Relaxed structures from a DFT study of an adlayer of atomic Br on Si-terminated tetragonal WSi2(112)

They can include metastable forms and reference structures, such as a clean host or a free molecule. Learned potentials proposed many of the starting structures, and made any amorphous part.

A slab (BrSi60W24), relaxed in rev-vdW-DF2 with the first 48 atoms held:
85
Lattice="12.8777 0 0 -3.2607 9.6582 0 0 0 25" pbc="T T F"
Si 3.079 3.092 6
Si 9.518 3.092 6
Si -0.154 6.311 6
Si 6.285 6.311 6
Si 3.051 9.531 6
Si 9.49 9.531 6
Si 5.51 2.3 6.67
Si 11.949 2.3 6.67
Si 2.276 5.519 6.67
Si 8.715 5.519 6.67
Si -0.957 8.739 6.67
Si 5.482 8.739 6.67
W 1.479 1.485 7.322
W 7.918 1.485 7.322
W 4.685 4.705 7.322
W 11.124 4.705 7.322
W 1.451 7.924 7.322
W 7.89 7.924 7.322
Si 3.887 0.671 7.973
Si 10.326 0.671 7.973
Si 0.654 3.89 7.973
Si 7.093 3.89 7.973
Si 3.86 7.109 7.973
Si 10.299 7.109 7.973
Si 3.085 3.098 8.643
Si 9.524 3.098 8.643
Si -0.148 6.317 8.643
Si 6.29 6.317 8.643
Si 3.057 9.537 8.643
Si 9.496 9.537 8.643
W 5.493 2.283 9.294
W 11.932 2.283 9.294
W 2.26 5.503 9.294
W 8.699 5.503 9.294
W -0.973 8.722 9.294
W 5.465 8.722 9.294
Si 1.462 1.468 9.946
Si 7.901 1.468 9.946
Si 4.668 4.688 9.946
Si 11.107 4.688 9.946
Si 1.435 7.907 9.946
Si 7.874 7.907 9.946
Si 3.893 0.676 10.616
Si 10.332 0.676 10.616
Si 0.66 3.896 10.616
Si 7.099 3.896 10.616
Si 3.866 7.115 10.616
Si 10.304 7.115 10.616
W 3.078 3.09 11.272
W 9.515 3.089 11.271
W -0.157 6.308 11.271
W 6.289 6.305 11.264
W 3.046 9.533 11.268
W 9.49 9.528 11.271
Si 5.503 2.3 11.875
Si 11.94 2.299 11.876
Si 2.273 5.521 11.864
Si 8.707 5.52 11.877
Si -0.962 8.737 11.876
Si 5.484 8.738 11.873
Si 1.468 1.452 12.759
Si 7.9 1.453 12.756
Si 4.668 4.681 12.782
Si 11.108 4.672 12.759
Si 1.442 7.887 12.772
Si 7.874 7.892 12.767
W 3.917 0.703 13.183
W 10.354 0.701 13.182
W 0.682 3.923 13.175
W 7.119 3.919 13.178
W 3.887 7.133 13.163
W 10.329 7.14 13.177
Si 9.522 3.045 13.889
Si 3.075 3.06 13.878
Si -0.142 6.253 13.888
Si 6.286 6.271 13.884
Si 3.055 9.478 13.886
Si 9.497 9.482 13.888
Si -0.707 2.209 14.366
Si 5.689 2.225 14.372
Si 8.92 5.426 14.375
Si -0.731 8.627 14.371
Si 5.62 8.675 14.363
Si 2.485 5.43 14.472
Br 2.412 5.47 16.748

A slab (BrSi60W24), relaxed in rev-vdW-DF2 with the first 48 atoms held:
85
Lattice="12.8777 0 0 -3.2607 9.6582 0 0 0 25" pbc="T T F"
Si 3.079 3.092 6
Si 9.518 3.092 6
Si -0.154 6.311 6
Si 6.285 6.311 6
Si 3.051 9.531 6
Si 9.49 9.531 6
Si 5.51 2.3 6.67
Si 11.949 2.3 6.67
Si 2.276 5.519 6.67
Si 8.715 5.519 6.67
Si -0.957 8.739 6.67
Si 5.482 8.739 6.67
W 1.479 1.485 7.322
W 7.918 1.485 7.322
W 4.685 4.705 7.322
W 11.124 4.705 7.322
W 1.451 7.924 7.322
W 7.89 7.924 7.322
Si 3.887 0.671 7.973
Si 10.326 0.671 7.973
Si 0.654 3.89 7.973
Si 7.093 3.89 7.973
Si 3.86 7.109 7.973
Si 10.299 7.109 7.973
Si 3.085 3.098 8.643
Si 9.524 3.098 8.643
Si -0.148 6.317 8.643
Si 6.29 6.317 8.643
Si 3.057 9.537 8.643
Si 9.496 9.537 8.643
W 5.493 2.283 9.294
W 11.932 2.283 9.294
W 2.26 5.503 9.294
W 8.699 5.503 9.294
W -0.973 8.722 9.294
W 5.465 8.722 9.294
Si 1.462 1.468 9.946
Si 7.901 1.468 9.946
Si 4.668 4.688 9.946
Si 11.107 4.688 9.946
Si 1.435 7.907 9.946
Si 7.874 7.907 9.946
Si 3.893 0.676 10.616
Si 10.332 0.676 10.616
Si 0.66 3.896 10.616
Si 7.099 3.896 10.616
Si 3.866 7.115 10.616
Si 10.304 7.115 10.616
W 3.076 3.09 11.272
W 9.514 3.083 11.273
W -0.156 6.306 11.27
W 6.283 6.307 11.273
W 3.045 9.522 11.258
W 9.487 9.528 11.272
Si 5.485 2.297 11.861
Si 11.942 2.301 11.877
Si 2.271 5.522 11.876
Si 8.712 5.517 11.876
Si -0.963 8.738 11.875
Si 5.458 8.736 11.875
Si 7.934 1.434 12.699
Si 1.466 7.914 12.727
Si 1.471 1.449 12.753
Si 4.682 4.667 12.766
Si 11.115 4.673 12.773
Si 7.876 7.89 12.762
W 3.913 0.697 13.18
W 10.356 0.702 13.18
W 0.688 3.923 13.178
W 7.131 3.921 13.174
W 10.328 7.14 13.177
W 3.894 7.151 13.178
Si 3.097 3.014 13.9
Si 9.525 3.037 13.887
Si -0.127 6.259 13.885
Si 6.293 6.263 13.89
Si 9.499 9.471 13.889
Si 5.936 2.01 14.254
Si 5.654 8.668 14.349
Si 2.912 9.285 14.3
Si -0.691 2.184 14.37
Si 2.551 5.371 14.36
Si 8.93 5.419 14.368
Si -0.701 8.599 14.36
Br 2.611 8.98 16.602

A slab (Br4Si60W24), relaxed in rev-vdW-DF2 with the first 48 atoms held:
88
Lattice="12.8777 0 0 -3.2607 9.6582 0 0 0 25" pbc="T T F"
Si 3.079 3.092 6
Si 9.518 3.092 6
Si -0.154 6.311 6
Si 6.285 6.311 6
Si 3.051 9.531 6
Si 9.49 9.531 6
Si 5.51 2.3 6.67
Si 11.949 2.3 6.67
Si 2.276 5.519 6.67
Si 8.715 5.519 6.67
Si -0.957 8.739 6.67
Si 5.482 8.739 6.67
W 1.479 1.485 7.322
W 7.918 1.485 7.322
W 4.685 4.705 7.322
W 11.124 4.705 7.322
W 1.451 7.924 7.322
W 7.89 7.924 7.322
Si 3.887 0.671 7.973
Si 10.326 0.671 7.973
Si 0.654 3.89 7.973
Si 7.093 3.89 7.973
Si 3.86 7.109 7.973
Si 10.299 7.109 7.973
Si 3.085 3.098 8.643
Si 9.524 3.098 8.643
Si -0.148 6.317 8.643
Si 6.29 6.317 8.643
Si 3.057 9.537 8.643
Si 9.496 9.537 8.643
W 5.493 2.283 9.294
W 11.932 2.283 9.294
W 2.26 5.503 9.294
W 8.699 5.503 9.294
W -0.973 8.722 9.294
W 5.465 8.722 9.294
Si 1.462 1.468 9.946
Si 7.901 1.468 9.946
Si 4.668 4.688 9.946
Si 11.107 4.688 9.946
Si 1.435 7.907 9.946
Si 7.874 7.907 9.946
Si 3.893 0.676 10.616
Si 10.332 0.676 10.616
Si 0.66 3.896 10.616
Si 7.099 3.896 10.616
Si 3.866 7.115 10.616
Si 10.304 7.115 10.616
W 3.076 3.095 11.261
W 9.515 3.095 11.261
W -0.15 6.31 11.263
W 6.289 6.31 11.263
W 3.054 9.536 11.261
W 9.493 9.536 11.261
Si 5.51 2.3 11.87
Si 11.949 2.3 11.87
Si 2.271 5.519 11.868
Si 8.71 5.519 11.868
Si -0.959 8.741 11.869
Si 5.48 8.742 11.869
Si 1.466 1.456 12.777
Si 7.904 1.456 12.777
Si 4.656 4.683 12.777
Si 11.095 4.683 12.778
Si 1.43 7.897 12.798
Si 7.868 7.897 12.799
W 3.879 7.127 13.142
W 10.318 7.126 13.142
W 3.913 0.692 13.165
W 10.352 0.692 13.165
W 0.679 3.919 13.181
W 7.118 3.919 13.181
Si 3.058 3.072 13.873
Si 9.497 3.072 13.873
Si -0.181 6.28 13.877
Si 6.258 6.28 13.877
Si 3.047 9.475 13.878
Si 9.486 9.475 13.878
Si 5.581 2.298 14.342
Si 12.019 2.298 14.342
Si 2.38 5.539 14.488
Si 8.818 5.54 14.488
Si -0.852 8.711 14.477
Si 5.587 8.711 14.477
Br -0.875 8.743 16.742
Br 5.564 8.744 16.742
Br 2.356 5.52 16.751
Br 8.794 5.521 16.751

A slab (Br4Si60W24), relaxed in rev-vdW-DF2 with the first 48 atoms held:
88
Lattice="12.8777 0 0 -3.2607 9.6582 0 0 0 25" pbc="T T F"
Si 3.079 3.092 6
Si 9.518 3.092 6
Si -0.154 6.311 6
Si 6.285 6.311 6
Si 3.051 9.531 6
Si 9.49 9.531 6
Si 5.51 2.3 6.67
Si 11.949 2.3 6.67
Si 2.276 5.519 6.67
Si 8.715 5.519 6.67
Si -0.957 8.739 6.67
Si 5.482 8.739 6.67
W 1.479 1.485 7.322
W 7.918 1.485 7.322
W 4.685 4.705 7.322
W 11.124 4.705 7.322
W 1.451 7.924 7.322
W 7.89 7.924 7.322
Si 3.887 0.671 7.973
Si 10.326 0.671 7.973
Si 0.654 3.89 7.973
Si 7.093 3.89 7.973
Si 3.86 7.109 7.973
Si 10.299 7.109 7.973
Si 3.085 3.098 8.643
Si 9.524 3.098 8.643
Si -0.148 6.317 8.643
Si 6.29 6.317 8.643
Si 3.057 9.537 8.643
Si 9.496 9.537 8.643
W 5.493 2.283 9.294
W 11.932 2.283 9.294
W 2.26 5.503 9.294
W 8.699 5.503 9.294
W -0.973 8.722 9.294
W 5.465 8.722 9.294
Si 1.462 1.468 9.946
Si 7.901 1.468 9.946
Si 4.668 4.688 9.946
Si 11.107 4.688 9.946
Si 1.435 7.907 9.946
Si 7.874 7.907 9.946
Si 3.893 0.676 10.616
Si 10.332 0.676 10.616
Si 0.66 3.896 10.616
Si 7.099 3.896 10.616
Si 3.866 7.115 10.616
Si 10.304 7.115 10.616
W 3.078 3.091 11.265
W 9.522 3.094 11.259
W -0.151 6.309 11.26
W 6.29 6.318 11.26
W 3.048 9.537 11.261
W 9.494 9.533 11.26
Si 5.508 2.297 11.869
Si 11.948 2.297 11.873
Si 2.27 5.522 11.872
Si 8.714 5.519 11.869
Si -0.96 8.743 11.872
Si 5.483 8.739 11.868
Si 1.459 1.46 12.768
Si 7.892 1.458 12.795
Si 4.665 4.676 12.787
Si 11.093 4.686 12.778
Si 1.438 7.889 12.779
Si 7.866 7.902 12.804
W 7.111 3.909 13.144
W 3.884 7.128 13.144
W 3.92 0.701 13.179
W 10.345 0.694 13.165
W 0.681 3.919 13.176
W 10.321 7.13 13.16
Si 3.072 3.059 13.874
Si 9.473 3.075 13.876
Si -0.159 6.259 13.879
Si 6.252 6.274 13.877
Si 3.037 9.491 13.873
Si 9.476 9.498 13.879
Si 11.977 2.337 14.349
Si -0.819 8.685 14.348
Si 5.624 2.317 14.492
Si 2.466 5.469 14.491
Si 8.742 5.561 14.474
Si 5.524 8.769 14.479
Br 8.768 5.561 16.739
Br 5.53 8.77 16.742
Br 5.591 2.287 16.752
Br 2.385 5.487 16.753

A slab (Br4Si60W24), relaxed in rev-vdW-DF2 with the first 48 atoms held:
88
Lattice="12.8777 0 0 -3.2607 9.6582 0 0 0 25" pbc="T T F"
Si 3.079 3.092 6
Si 9.518 3.092 6
Si -0.154 6.311 6
Si 6.285 6.311 6
Si 3.051 9.531 6
Si 9.49 9.531 6
Si 5.51 2.3 6.67
Si 11.949 2.3 6.67
Si 2.276 5.519 6.67
Si 8.715 5.519 6.67
Si -0.957 8.739 6.67
Si 5.482 8.739 6.67
W 1.479 1.485 7.322
W 7.918 1.485 7.322
W 4.685 4.705 7.322
W 11.124 4.705 7.322
W 1.451 7.924 7.322
W 7.89 7.924 7.322
Si 3.887 0.671 7.973
Si 10.326 0.671 7.973
Si 0.654 3.89 7.973
Si 7.093 3.89 7.973
Si 3.86 7.109 7.973
Si 10.299 7.109 7.973
Si 3.085 3.098 8.643
Si 9.524 3.098 8.643
Si -0.148 6.317 8.643
Si 6.29 6.317 8.643
Si 3.057 9.537 8.643
Si 9.496 9.537 8.643
W 5.493 2.283 9.294
W 11.932 2.283 9.294
W 2.26 5.503 9.294
W 8.699 5.503 9.294
W -0.973 8.722 9.294
W 5.465 8.722 9.294
Si 1.462 1.468 9.946
Si 7.901 1.468 9.946
Si 4.668 4.688 9.946
Si 11.107 4.688 9.946
Si 1.435 7.907 9.946
Si 7.874 7.907 9.946
Si 3.893 0.676 10.616
Si 10.332 0.676 10.616
Si 0.66 3.896 10.616
Si 7.099 3.896 10.616
Si 3.866 7.115 10.616
Si 10.304 7.115 10.616
W 3.08 3.096 11.262
W 9.525 3.089 11.261
W -0.149 6.313 11.259
W 6.281 6.318 11.266
W 3.058 9.527 11.265
W 9.485 9.537 11.263
Si 5.508 2.301 11.87
Si 11.942 2.299 11.867
Si 2.274 5.519 11.869
Si 8.717 5.52 11.87
Si -0.957 8.739 11.869
Si 5.472 8.739 11.871
Si 1.456 1.459 12.795
Si 7.892 1.463 12.785
Si 4.671 4.675 12.77
Si 11.102 4.677 12.8
Si 1.423 7.905 12.78
Si 7.879 7.891 12.767
W 3.905 0.691 13.14
W 7.117 3.91 13.14
W 10.32 7.132 13.143
W 10.352 0.698 13.184
W 0.675 3.909 13.17
W 3.886 7.136 13.194
Si 3.082 3.034 13.879
Si 9.491 3.065 13.874
Si 6.296 6.245 13.882
Si -0.195 6.296 13.873
Si 3.013 9.513 13.878
Si 9.484 9.486 13.875
Si 2.341 5.492 14.342
Si 5.633 8.689 14.346
Si 5.623 2.294 14.481
Si 12.061 2.28 14.484
Si 8.845 5.503 14.485
Si -0.889 8.773 14.483
Br 5.591 2.304 16.747
Br 12.034 2.292 16.745
Br 8.799 5.51 16.749
Br -0.89 8.757 16.746

A slab (Br6Si60W24), relaxed in rev-vdW-DF2 with the first 48 atoms held:
90
Lattice="12.8777 0 0 -3.2607 9.6582 0 0 0 25" pbc="T T F"
Si 3.079 3.092 6
Si 9.518 3.092 6
Si -0.154 6.311 6
Si 6.285 6.311 6
Si 3.051 9.531 6
Si 9.49 9.531 6
Si 5.51 2.3 6.67
Si 11.949 2.3 6.67
Si 2.276 5.519 6.67
Si 8.715 5.519 6.67
Si -0.957 8.739 6.67
Si 5.482 8.739 6.67
W 1.479 1.485 7.322
W 7.918 1.485 7.322
W 4.685 4.705 7.322
W 11.124 4.705 7.322
W 1.451 7.924 7.322
W 7.89 7.924 7.322
Si 3.887 0.671 7.973
Si 10.326 0.671 7.973
Si 0.654 3.89 7.973
Si 7.093 3.89 7.973
Si 3.86 7.109 7.973
Si 10.299 7.109 7.973
Si 3.085 3.098 8.643
Si 9.524 3.098 8.643
Si -0.148 6.317 8.643
Si 6.29 6.317 8.643
Si 3.057 9.537 8.643
Si 9.496 9.537 8.643
W 5.493 2.283 9.294
W 11.932 2.283 9.294
W 2.26 5.503 9.294
W 8.699 5.503 9.294
W -0.973 8.722 9.294
W 5.465 8.722 9.294
Si 1.462 1.468 9.946
Si 7.901 1.468 9.946
Si 4.668 4.688 9.946
Si 11.107 4.688 9.946
Si 1.435 7.907 9.946
Si 7.874 7.907 9.946
Si 3.893 0.676 10.616
Si 10.332 0.676 10.616
Si 0.66 3.896 10.616
Si 7.099 3.896 10.616
Si 3.866 7.115 10.616
Si 10.304 7.115 10.616
W 3.083 3.098 11.257
W 9.521 3.098 11.257
W -0.151 6.317 11.257
W 6.288 6.318 11.257
W 3.055 9.537 11.257
W 9.494 9.537 11.257
Si 5.509 2.303 11.879
Si 11.949 2.302 11.88
Si 2.277 5.521 11.88
Si 8.715 5.522 11.88
Si -0.957 8.742 11.88
Si 5.482 8.741 11.88
Si 1.452 1.462 12.796
Si 7.892 1.463 12.792
Si 4.658 4.681 12.797
Si 11.098 4.682 12.792
Si 1.426 7.902 12.792
Si 7.864 7.901 12.797
W 3.907 0.693 13.146
W 10.346 0.693 13.146
W 0.674 3.913 13.146
W 7.113 3.913 13.146
W 3.879 7.132 13.146
W 10.319 7.132 13.146
Si 3.04 3.058 13.873
Si 9.48 3.059 13.873
Si -0.191 6.279 13.872
Si 6.246 6.278 13.873
Si 3.014 9.498 13.872
Si 9.452 9.497 13.873
Si 5.552 2.356 14.492
Si 11.987 2.36 14.492
Si 2.315 5.58 14.493
Si 8.758 5.575 14.493
Si -0.914 8.795 14.492
Si 5.521 8.799 14.492
Br 5.535 2.34 16.749
Br 11.966 2.348 16.748
Br 2.294 5.568 16.749
Br 8.741 5.56 16.749
Br -0.932 8.78 16.749
Br 5.499 8.787 16.748

A slab (Br6Si60W24), relaxed in rev-vdW-DF2 with the first 48 atoms held:
90
Lattice="12.8777 0 0 -3.2607 9.6582 0 0 0 25" pbc="T T F"
Si 3.079 3.092 6
Si 9.518 3.092 6
Si -0.154 6.311 6
Si 6.285 6.311 6
Si 3.051 9.531 6
Si 9.49 9.531 6
Si 5.51 2.3 6.67
Si 11.949 2.3 6.67
Si 2.276 5.519 6.67
Si 8.715 5.519 6.67
Si -0.957 8.739 6.67
Si 5.482 8.739 6.67
W 1.479 1.485 7.322
W 7.918 1.485 7.322
W 4.685 4.705 7.322
W 11.124 4.705 7.322
W 1.451 7.924 7.322
W 7.89 7.924 7.322
Si 3.887 0.671 7.973
Si 10.326 0.671 7.973
Si 0.654 3.89 7.973
Si 7.093 3.89 7.973
Si 3.86 7.109 7.973
Si 10.299 7.109 7.973
Si 3.085 3.098 8.643
Si 9.524 3.098 8.643
Si -0.148 6.317 8.643
Si 6.29 6.317 8.643
Si 3.057 9.537 8.643
Si 9.496 9.537 8.643
W 5.493 2.283 9.294
W 11.932 2.283 9.294
W 2.26 5.503 9.294
W 8.699 5.503 9.294
W -0.973 8.722 9.294
W 5.465 8.722 9.294
Si 1.462 1.468 9.946
Si 7.901 1.468 9.946
Si 4.668 4.688 9.946
Si 11.107 4.688 9.946
Si 1.435 7.907 9.946
Si 7.874 7.907 9.946
Si 3.893 0.676 10.616
Si 10.332 0.676 10.616
Si 0.66 3.896 10.616
Si 7.099 3.896 10.616
Si 3.866 7.115 10.616
Si 10.304 7.115 10.616
W 3.082 3.097 11.256
W 9.522 3.097 11.256
W -0.151 6.317 11.256
W 6.288 6.317 11.256
W 3.055 9.536 11.256
W 9.494 9.536 11.256
Si 5.509 2.302 11.878
Si 11.948 2.302 11.878
Si 2.276 5.521 11.878
Si 8.714 5.522 11.878
Si -0.957 8.74 11.878
Si 5.481 8.741 11.878
Si 1.453 1.462 12.794
Si 7.892 1.461 12.795
Si 4.658 4.681 12.795
Si 11.098 4.681 12.794
Si 1.426 7.901 12.794
Si 7.865 7.9 12.793
W 3.908 0.694 13.145
W 10.347 0.693 13.146
W 0.675 3.912 13.146
W 7.113 3.913 13.145
W 3.88 7.132 13.145
W 10.319 7.132 13.146
Si 3.043 3.058 13.873
Si 9.483 3.058 13.873
Si -0.19 6.277 13.873
Si 6.249 6.277 13.872
Si 3.016 9.496 13.873
Si 9.456 9.496 13.873
Si 5.561 2.348 14.492
Si 12 2.348 14.49
Si 2.327 5.569 14.492
Si 8.766 5.568 14.491
Si -0.907 8.789 14.492
Si 5.535 8.784 14.491
Br 5.544 2.33 16.748
Br 11.983 2.329 16.747
Br 8.749 5.549 16.747
Br 2.313 5.553 16.749
Br -0.923 8.771 16.748
Br 5.517 8.766 16.747

A slab (Br6Si60W24), relaxed in rev-vdW-DF2 with the first 48 atoms held:
90
Lattice="12.8777 0 0 -3.2607 9.6582 0 0 0 25" pbc="T T F"
Si 3.079 3.092 6
Si 9.518 3.092 6
Si -0.154 6.311 6
Si 6.285 6.311 6
Si 3.051 9.531 6
Si 9.49 9.531 6
Si 5.51 2.3 6.67
Si 11.949 2.3 6.67
Si 2.276 5.519 6.67
Si 8.715 5.519 6.67
Si -0.957 8.739 6.67
Si 5.482 8.739 6.67
W 1.479 1.485 7.322
W 7.918 1.485 7.322
W 4.685 4.705 7.322
W 11.124 4.705 7.322
W 1.451 7.924 7.322
W 7.89 7.924 7.322
Si 3.887 0.671 7.973
Si 10.326 0.671 7.973
Si 0.654 3.89 7.973
Si 7.093 3.89 7.973
Si 3.86 7.109 7.973
Si 10.299 7.109 7.973
Si 3.085 3.098 8.643
Si 9.524 3.098 8.643
Si -0.148 6.317 8.643
Si 6.29 6.317 8.643
Si 3.057 9.537 8.643
Si 9.496 9.537 8.643
W 5.493 2.283 9.294
W 11.932 2.283 9.294
W 2.26 5.503 9.294
W 8.699 5.503 9.294
W -0.973 8.722 9.294
W 5.465 8.722 9.294
Si 1.462 1.468 9.946
Si 7.901 1.468 9.946
Si 4.668 4.688 9.946
Si 11.107 4.688 9.946
Si 1.435 7.907 9.946
Si 7.874 7.907 9.946
Si 3.893 0.676 10.616
Si 10.332 0.676 10.616
Si 0.66 3.896 10.616
Si 7.099 3.896 10.616
Si 3.866 7.115 10.616
Si 10.304 7.115 10.616
W 3.065 3.102 11.275
W 9.524 3.092 11.257
W -0.142 6.295 11.268
W 6.288 6.31 11.258
W 3.056 9.535 11.257
W 9.495 9.545 11.272
Si 11.924 2.329 11.844
Si 5.514 2.298 11.874
Si 2.264 5.521 11.878
Si 8.725 5.513 11.874
Si -0.956 8.744 11.879
Si 5.48 8.733 11.869
Si 1.483 1.455 12.767
Si 7.89 1.454 12.787
Si 4.684 4.683 12.758
Si 11.094 4.665 12.835
Si 1.449 7.896 12.78
Si 7.854 7.887 12.774
W 3.917 0.692 13.148
W 10.328 0.677 13.143
W 7.116 3.908 13.143
W 3.894 7.133 13.137
W 10.323 7.122 13.141
W 0.682 3.925 13.26
Si 3.112 3.041 13.877
Si 9.481 3.048 13.878
Si -0.165 6.292 13.858
Si 6.269 6.268 13.881
Si 9.499 9.39 13.889
Si 3.031 9.482 13.876
Si 12.15 2.007 14.269
Si 5.649 2.282 14.492
Si 2.589 5.448 14.489
Si 8.781 5.542 14.483
Si -0.695 8.636 14.505
Si 5.559 8.743 14.483
Br 0.049 3.26 16.04
Br 8.79 5.524 16.746
Br 2.559 5.565 16.75
Br 5.562 8.728 16.745
Br 5.614 2.266 16.752
Br -0.797 8.636 16.765

A slab (Br7Si60W24), relaxed in rev-vdW-DF2 with the first 48 atoms held:
91
Lattice="12.8777 0 0 -3.2607 9.6582 0 0 0 25" pbc="T T F"
Si 3.079 3.092 6
Si 9.518 3.092 6
Si -0.154 6.311 6
Si 6.285 6.311 6
Si 3.051 9.531 6
Si 9.49 9.531 6
Si 5.51 2.3 6.67
Si 11.949 2.3 6.67
Si 2.276 5.519 6.67
Si 8.715 5.519 6.67
Si -0.957 8.739 6.67
Si 5.482 8.739 6.67
W 1.479 1.485 7.322
W 7.918 1.485 7.322
W 4.685 4.705 7.322
W 11.124 4.705 7.322
W 1.451 7.924 7.322
W 7.89 7.924 7.322
Si 3.887 0.671 7.973
Si 10.326 0.671 7.973
Si 0.654 3.89 7.973
Si 7.093 3.89 7.973
Si 3.86 7.109 7.973
Si 10.299 7.109 7.973
Si 3.085 3.098 8.643
Si 9.524 3.098 8.643
Si -0.148 6.317 8.643
Si 6.29 6.317 8.643
Si 3.057 9.537 8.643
Si 9.496 9.537 8.643
W 5.493 2.283 9.294
W 11.932 2.283 9.294
W 2.26 5.503 9.294
W 8.699 5.503 9.294
W -0.973 8.722 9.294
W 5.465 8.722 9.294
Si 1.462 1.468 9.946
Si 7.901 1.468 9.946
Si 4.668 4.688 9.946
Si 11.107 4.688 9.946
Si 1.435 7.907 9.946
Si 7.874 7.907 9.946
Si 3.893 0.676 10.616
Si 10.332 0.676 10.616
Si 0.66 3.896 10.616
Si 7.099 3.896 10.616
Si 3.866 7.115 10.616
Si 10.304 7.115 10.616
W -0.158 6.313 11.244
W 3.085 3.078 11.261
W 9.529 3.095 11.265
W 6.29 6.318 11.25
W 3.036 9.536 11.274
W 9.495 9.531 11.253
Si 5.499 2.292 11.883
Si 11.956 2.302 11.894
Si 2.238 5.527 11.906
Si 8.719 5.507 11.883
Si 5.498 8.74 11.874
Si -1.013 8.776 11.879
Si 11.133 4.708 12.672
Si 1.533 7.866 12.669
Si 1.447 1.445 12.812
Si 7.919 1.462 12.805
Si 4.675 4.674 12.768
Si 7.87 7.894 12.77
W 10.357 0.684 13.138
W 7.114 3.909 13.128
W 3.913 7.13 13.142
W 3.93 0.726 13.245
W 0.68 3.918 13.175
W 10.301 7.1 13.166
Si 3.071 3.057 13.84
Si 9.517 3.065 13.875
Si 6.26 6.265 13.857
Si 9.465 9.424 13.897
Si 3.085 9.477 13.878
Si -0.389 8.077 14.087
Si -0.733 2.167 14.501
Si 5.773 2.259 14.491
Si 2.622 5.379 14.506
Si 8.682 5.581 14.502
Si -0.477 5.766 14.519
Si 5.595 8.759 14.493
Br -0.031 9.635 15.821
Br 5.758 2.305 16.747
Br 8.372 5.595 16.743
Br -0.856 5.716 16.747
Br 5.558 8.747 16.749
Br 12.2 1.954 16.756
Br 2.829 5.328 16.752

A slab (Br7Si60W24), relaxed in rev-vdW-DF2 with the first 48 atoms held:
91
Lattice="12.8777 0 0 -3.2607 9.6582 0 0 0 25" pbc="T T F"
Si 3.079 3.092 6
Si 9.518 3.092 6
Si -0.154 6.311 6
Si 6.285 6.311 6
Si 3.051 9.531 6
Si 9.49 9.531 6
Si 5.51 2.3 6.67
Si 11.949 2.3 6.67
Si 2.276 5.519 6.67
Si 8.715 5.519 6.67
Si -0.957 8.739 6.67
Si 5.482 8.739 6.67
W 1.479 1.485 7.322
W 7.918 1.485 7.322
W 4.685 4.705 7.322
W 11.124 4.705 7.322
W 1.451 7.924 7.322
W 7.89 7.924 7.322
Si 3.887 0.671 7.973
Si 10.326 0.671 7.973
Si 0.654 3.89 7.973
Si 7.093 3.89 7.973
Si 3.86 7.109 7.973
Si 10.299 7.109 7.973
Si 3.085 3.098 8.643
Si 9.524 3.098 8.643
Si -0.148 6.317 8.643
Si 6.29 6.317 8.643
Si 3.057 9.537 8.643
Si 9.496 9.537 8.643
W 5.493 2.283 9.294
W 11.932 2.283 9.294
W 2.26 5.503 9.294
W 8.699 5.503 9.294
W -0.973 8.722 9.294
W 5.465 8.722 9.294
Si 1.462 1.468 9.946
Si 7.901 1.468 9.946
Si 4.668 4.688 9.946
Si 11.107 4.688 9.946
Si 1.435 7.907 9.946
Si 7.874 7.907 9.946
Si 3.893 0.676 10.616
Si 10.332 0.676 10.616
Si 0.66 3.896 10.616
Si 7.099 3.896 10.616
Si 3.866 7.115 10.616
Si 10.304 7.115 10.616
W 3.088 3.084 11.302
W 9.513 3.089 11.269
W -0.151 6.317 11.261
W 6.284 6.314 11.256
W 3.056 9.538 11.277
W 9.497 9.541 11.261
Si 11.953 2.291 11.878
Si 2.284 5.529 11.884
Si 8.707 5.529 11.871
Si -0.962 8.746 11.876
Si 5.486 8.732 11.885
Si 5.487 2.292 11.994
Si 7.968 1.442 12.605
Si 1.416 7.912 12.713
Si 1.443 1.466 12.802
Si 4.712 4.718 12.776
Si 11.082 4.687 12.752
Si 7.867 7.886 12.781
W 0.624 3.927 13.131
W 10.313 7.126 13.136
W 3.879 0.612 13.176
W 10.364 0.682 13.151
W 7.161 3.92 13.158
W 3.877 7.17 13.153
Si 2.918 3.41 13.849
Si 9.522 3.041 13.876
Si 6.28 6.24 13.879
Si -0.207 6.266 13.861
Si 2.995 9.495 13.903
Si 9.459 9.481 13.868
Si 11.98 2.381 14.497
Si 8.898 5.492 14.493
Si 2.165 5.811 14.529
Si 5.735 8.608 14.503
Si -0.926 8.676 14.486
Si 6.706 2.083 14.731
Br 3.727 2.018 15.536
Br 8.924 5.47 16.747
Br 12.005 2.3 16.754
Br 2.16 5.67 16.788
Br 5.849 8.393 16.755
Br -0.972 8.594 16.752
Br 7.172 1.915 16.923
